Relaxed structures: BiAl0.5Sc0.5O3/NaSbO3 on SrTiO3(001)

Each layer is strained to the substrate's lattice, and an alloy is one ordered cell. In a superlattice, the layers' middles were held while the interfaces relaxed.

Bulk BiAl0.5Sc0.5O3, strained in its (001) plane, started from a⁻a⁻c⁻ tilts (BiAl0.5Sc0.5O3), relaxed in r2SCAN:
{"group": "P-1", "cell": {"a": 5.482, "b": 5.483, "c": 5.524, "alpha": 61.75, "beta": 61.74, "gamma": 60.5}, "sites": [["Al", "1a", 0, 0, 0], ["Bi", "2i", 0.2273, 0.2263, 0.2249], ["O", "2i", 0.1649, 0.3108, 0.7905], ["O", "2i", 0.2105, 0.8346, 0.6896], ["O", "2i", 0.314, 0.7836, 0.1639], ["Sc", "1h", 0.5, 0.5, 0.5]]}

A superlattice of the two layers (6 Al, 11 Bi, 13 Na, 72 O, 13 Sb and 5 Sc atoms), relaxed in r2SCAN:
120
Lattice="5.524 0 0 0 5.524 0 -0.0521 0 46.2781" pbc="T T T"
O 3.902 1.293 0.397
O 4.245 4.049 0.39
O 0.269 0.167 1.808
Bi 5.468 2.451 1.846
O 2.272 2.889 1.955
Bi 2.908 5.311 1.985
O 4.169 3.974 3.516
O 3.829 1.256 3.574
Sc 5.511 0.001 3.884
Al 2.751 2.781 3.913
O 1.221 1.665 4.225
O 1.641 4.312 4.231
Bi 2.722 0.201 5.785
O 3.225 2.656 5.773
Bi 0.038 2.978 5.901
O 5.014 5.418 5.94
O 1.532 4.435 7.424
O 1.005 1.6 7.492
Al 5.505 0 7.807
Sc 2.743 2.762 7.807
O 4.481 3.924 8.121
O 3.954 1.089 8.189
O 0.468 0.108 9.672
Bi 5.465 2.546 9.705
O 2.246 2.87 9.845
Bi 2.773 5.308 9.811
O 4.284 3.851 11.328
O 3.758 1.162 11.395
Sc 5.496 0 11.71
Al 2.734 2.762 11.71
O 1.709 4.362 12.025
O 1.183 1.673 12.092
Bi 2.694 0.216 13.609
O 3.221 2.654 13.575
Bi 0.002 2.978 13.715
O 4.999 5.416 13.748
O 1.509 4.443 15.225
O 0.955 1.614 15.312
Sc 2.735 2.793 15.615
Al 5.473 5.511 15.599
O 4.457 3.925 15.911
O 3.889 1.052 15.987
O 0.437 0.136 17.46
Bi -0.018 2.499 17.525
O 2.259 2.814 17.627
Bi 2.766 5.399 17.606
O 3.768 1.179 19.143
O 4.26 3.784 19.297
Al 2.686 2.723 19.514
Sc 5.476 5.508 19.518
O 1.122 1.645 19.748
O 1.523 4.202 19.847
Bi 0.044 2.98 21.187
Na 2.671 0.142 21.318
O 3.125 2.583 21.462
O 5.017 5.413 21.54
O 1.515 4.278 22.995
O 1.134 1.54 23.055
Sb 2.746 2.717 23.378
Sb 5.458 5.499 23.421
O 3.898 1.159 23.808
O 4.313 3.9 23.76
O 0.471 0.082 25.303
Na 5.442 2.555 25.323
O 2.219 2.873 25.285
Na 2.765 5.305 25.325
O 3.89 1.166 26.856
O 4.307 3.931 26.853
Sb 2.715 2.748 27.195
Sb 5.479 5.509 27.208
O 1.12 1.573 27.541
O 1.548 4.333 27.55
Na 2.669 0.182 29.114
O 3.205 2.636 29.102
Na -0.005 2.941 29.111
O 4.98 5.399 29.106
O 1.115 1.585 30.665
O 1.543 4.347 30.665
Sb 5.472 0 31.01
Sb 2.71 2.762 31.01
O 3.877 1.177 31.356
O 4.305 3.939 31.356
O 0.439 0.118 32.919
Na 5.427 2.575 32.919
O 2.219 2.88 32.919
Na 2.754 5.337 32.919
O 3.877 1.177 34.482
O 4.305 3.939 34.482
Sb 5.472 0 34.827
Sb 2.71 2.762 34.827
O 1.115 1.585 35.172
O 1.543 4.347 35.172
Na 2.665 0.187 36.736
O 3.201 2.644 36.736
Na -0.008 2.949 36.736
O 4.981 5.406 36.736
O 1.108 1.583 38.308
O 1.538 4.348 38.304
Sb 2.704 2.76 38.646
Sb 5.466 5.521 38.663
O 3.865 1.171 38.993
O 4.301 3.932 38.994
O 0.41 0.11 40.585
Na 5.417 2.57 40.576
O 2.211 2.88 40.552
Na 2.739 5.34 40.571
O 3.855 1.166 42.148
O 4.298 3.922 42.16
Sb 2.693 2.756 42.455
Sb 5.457 5.521 42.525
O 1.107 1.593 42.819
O 1.544 4.34 42.823
Na 5.46 2.951 44.336
Na 2.725 0.149 44.355
O 3.16 2.63 44.378
O 5.047 5.432 44.427
O 0.972 1.711 46.097
O 1.544 4.447 46.052
Sb 2.616 2.815 46.232
Al 0.021 5.512 46.178
